Relaxed surfaces of TbNi4B (P6/mmm)

Miller indices refer to the conventional cell with roughly a = 4.9 Å, c = 6.9 Å. A slab's termination, or an adsorbate's site, needn't be the most stable one. Unless it was free, the lattice is the bulk crystal's, which may come from another functional.

A (31-40) slab (18 B, 72 Ni and 18 Tb atoms), relaxed in r2SCAN with the first 42 atoms held:
108
Lattice="6.8847 0 0 0 17.8216 0 0 0 27.0544" pbc="T T F"
Ni 0 6.854 11.45
B 3.442 6.854 11.45
Ni 2.008 5.484 11.845
Ni 4.877 5.484 11.845
Tb 0 14.394 11.845
Tb 3.442 14.394 11.845
Ni 0 4.113 12.241
B 3.442 4.113 12.241
Ni 2.008 7.883 12.439
Ni 4.877 7.883 12.439
Ni 2.008 16.793 12.439
Ni 4.877 16.793 12.439
Ni 0 11.653 12.637
B 3.442 11.653 12.637
Tb 0 1.371 13.033
Tb 3.442 1.371 13.033
Ni 2.008 10.282 13.033
Ni 4.877 10.282 13.033
Ni 0 8.911 13.428
B 3.442 8.911 13.428
Ni 2.008 3.77 13.626
Ni 4.877 3.77 13.626
Ni 2.008 12.681 13.626
Ni 4.877 12.681 13.626
Ni 0 16.451 13.824
B 3.442 16.451 13.824
Tb 0 6.169 14.22
Tb 3.442 6.169 14.22
Ni 2.008 15.08 14.22
Ni 4.877 15.08 14.22
Ni 0 13.709 14.616
B 3.442 13.709 14.616
Ni 2.008 8.568 14.813
Ni 4.877 8.568 14.813
Ni 2.008 17.479 14.813
Ni 4.877 17.479 14.813
Ni 0 3.427 15.011
B 3.442 3.427 15.011
Ni 2.008 2.056 15.407
Ni 4.877 2.056 15.407
Tb 0 10.967 15.407
Tb 3.442 10.967 15.407
Ni 1.974 15.582 7.835
Ni 4.911 15.582 7.835
Tb 3.442 0.062 8.247
Tb 0 17.734 8.59
Ni 1.955 2.412 8.921
Ni 4.93 2.412 8.921
Ni 1.943 11.3 9.036
Ni 4.942 11.3 9.036
B 3.442 15.125 9.01
Ni 0 14.931 9.077
Tb 3.442 4.807 9.411
Ni 2.102 13.714 9.474
Ni 4.783 13.714 9.474
Tb 0 4.757 9.706
B 3.442 12.262 9.799
Ni 0 12.463 9.851
B 3.442 2.102 10.124
Ni 2.003 7.131 10.125
Ni 4.882 7.131 10.125
Ni 1.982 16.129 10.088
Ni 4.903 16.129 10.088
Ni 0 2.076 10.268
Tb 3.442 9.545 10.552
Ni 2.03 0.695 10.656
Ni 4.854 0.695 10.656
Tb 0 9.645 10.78
B 3.442 17.137 11.03
Ni 0 17.167 11.147
Ni 2.029 3.113 11.235
Ni 4.856 3.113 11.235
Ni 2.003 11.981 11.268
Ni 4.881 11.981 11.268
Ni 0 0.614 15.817
B 3.442 0.69 15.812
Ni 1.987 13.347 16.009
Ni 4.898 13.347 16.009
Ni 2.025 4.427 16.1
Ni 4.86 4.427 16.1
B 3.442 8.214 16.216
Ni 0 8.168 16.454
Tb 0 15.648 16.49
Ni 2.08 6.819 16.582
Ni 4.805 6.819 16.582
Tb 3.442 15.749 16.563
Ni 0 5.577 16.746
B 3.442 5.49 16.889
Ni 2.084 9.256 17.191
Ni 4.801 9.256 17.191
Ni 2.042 0.439 17.265
Ni 4.843 0.439 17.265
B 3.442 12.998 17.404
Tb 0 2.623 17.464
Tb 3.442 2.731 17.712
Ni 0 12.921 17.687
Ni 0 10.355 17.842
Ni 2.086 11.62 17.784
Ni 4.799 11.62 17.784
B 3.442 10.291 18.063
Ni 0 17.543 18.318
Ni 2.09 14.044 18.383
Ni 4.794 14.044 18.383
B 3.442 17.761 18.506
Ni 2.093 16.436 18.876
Ni 4.792 16.436 18.876
Ni 0 15.124 18.987
B 3.442 15.109 19.227
